Relaxed crystal structures

PrNiIn4 (Cmcm), relaxed in r2SCAN+rVV10:
{"group": "Cmcm", "cell": {"a": 4.434, "b": 16.768, "c": 7.177}, "sites": [["Pr", "4c", 0, 0.3834, 0.25], ["Ni", "4c", 0, 0.726, 0.25], ["In", "4a", 0, 0, 0], ["In", "4c", 0, 0.5759, 0.25], ["In", "8f", 0, 0.1892, 0.0484]]}

CaNiIn4 (Cmcm), no spin, relaxed in r2SCAN+rVV10:
{"group": "Cmcm", "cell": {"a": 4.378, "b": 16.585, "c": 7.27}, "sites": [["Ca", "4c", 0, 0.3754, 0.25], ["Ni", "4c", 0, 0.7264, 0.25], ["In", "4a", 0, 0, 0], ["In", "4c", 0, 0.5726, 0.25], ["In", "8f", 0, 0.1876, 0.0481]]}

SmIrIn2 (Cmcm), relaxed in r2SCAN+rVV10:
{"group": "Cmcm", "cell": {"a": 4.353, "b": 10.255, "c": 7.893}, "sites": [["Sm", "4c", 0, 0.0706, 0.25], ["Ir", "4c", 0, 0.7815, 0.25], ["In", "8f", 0, 0.356, 0.0512]]}

DyPt2In (P63/mmc), relaxed in r2SCAN+rVV10:
{"group": "P6_3/mmc", "cell": {"a": 4.523, "c": 8.938}, "sites": [["Dy", "2c", "1/3", "2/3", 0.25], ["Pt", "4f", "1/3", "2/3", 0.5913], ["In", "2a", 0, 0, 0]]}

CePt2In2 (P21/m), relaxed in r2SCAN+rVV10:
{"group": "P2_1/m", "cell": {"a": 10.196, "b": 4.462, "c": 10.247, "beta": 116.92}, "sites": [["Ce", "2e", 0.0466, 0.25, 0.291], ["Ce", "2e", 0.4018, 0.25, 0.2103], ["Pt", "2e", 0.0696, 0.25, 0.6022], ["Pt", "2e", 0.1604, 0.25, 0.9219], ["Pt", "2e", 0.3764, 0.25, 0.7966], ["Pt", "2e", 0.7077, 0.25, 0.6339], ["In", "2e", 0.4064, 0.25, 0.5397], ["In", "2e", 0.6458, 0.25, 0.0534], ["In", "2e", 0.7716, 0.25, 0.3967], ["In", "2e", 0.8828, 0.25, 0.926]]}

ErPdIn (P-62m), relaxed in r2SCAN+rVV10:
{"group": "P-62m", "cell": {"a": 7.596, "c": 3.762}, "sites": [["Er", "3f", 0.4075, 0, 0], ["Pd", "1a", 0, 0, 0], ["Pd", "2d", "1/3", "2/3", 0.5], ["In", "3g", 0.7395, 0, 0.5]]}

TbIrIn (P-62m), relaxed in r2SCAN+rVV10:
{"group": "P-62m", "cell": {"a": 7.432, "c": 3.946}, "sites": [["Tb", "3f", 0.4072, 0, 0], ["Ir", "1a", 0, 0, 0], ["Ir", "2d", "1/3", "2/3", 0.5], ["In", "3g", 0.7447, 0, 0.5]]}

CePdIn4 (Cmcm), relaxed in r2SCAN+rVV10:
{"group": "Cmcm", "cell": {"a": 4.542, "b": 16.987, "c": 7.274}, "sites": [["Ce", "4c", 0, 0.3823, 0.25], ["Pd", "4c", 0, 0.724, 0.25], ["In", "4a", 0, 0, 0], ["In", "4c", 0, 0.5692, 0.25], ["In", "8f", 0, 0.1834, 0.0472]]}

Pr11Ni4In9 (Cmmm), relaxed in r2SCAN+rVV10:
{"group": "Cmmm", "cell": {"a": 14.824, "b": 22.2, "c": 3.774}, "sites": [["Pr", "2a", 0, 0, 0], ["Pr", "4g", 0.3133, 0, 0], ["Pr", "4i", 0, 0.1621, 0], ["Pr", "4i", 0, 0.3747, 0], ["Pr", "8p", 0.2467, 0.1699, 0], ["Ni", "8q", 0.1538, 0.3983, 0.5], ["In", "2c", 0.5, 0, 0.5], ["In", "8q", 0.1015, 0.2658, 0.5], ["In", "8q", 0.1517, 0.0692, 0.5]]}

YCuIn (P-62m), relaxed in r2SCAN+rVV10:
{"group": "P-62m", "cell": {"a": 7.457, "c": 3.858}, "sites": [["Y", "3f", 0.4096, 0, 0], ["Cu", "1a", 0, 0, 0], ["Cu", "2d", "1/3", "2/3", 0.5], ["In", "3g", 0.7449, 0, 0.5]]}
